Relaxed crystal structures

PrAuBi2 (P4/nmm), relaxed in r2SCAN+rVV10:
{"group": "P4/nmm", "origin": 2, "cell": {"a": 4.625, "c": 10.135}, "sites": [["Pr", "2c", 0.25, 0.25, 0.2371], ["Au", "2a", 0.75, 0.25, 0], ["Bi", "2b", 0.75, 0.25, 0.5], ["Bi", "2c", 0.25, 0.25, 0.8162]]}

KAuSn2 (I-42m), relaxed in r2SCAN+rVV10:
{"group": "I-42m", "cell": {"a": 6.619, "c": 13.249}, "sites": [["K", "4e", 0, 0, 0.3431], ["Au", "4c", 0, 0.5, 0], ["Sn", "8i", 0.153, 0.153, 0.0874]]}
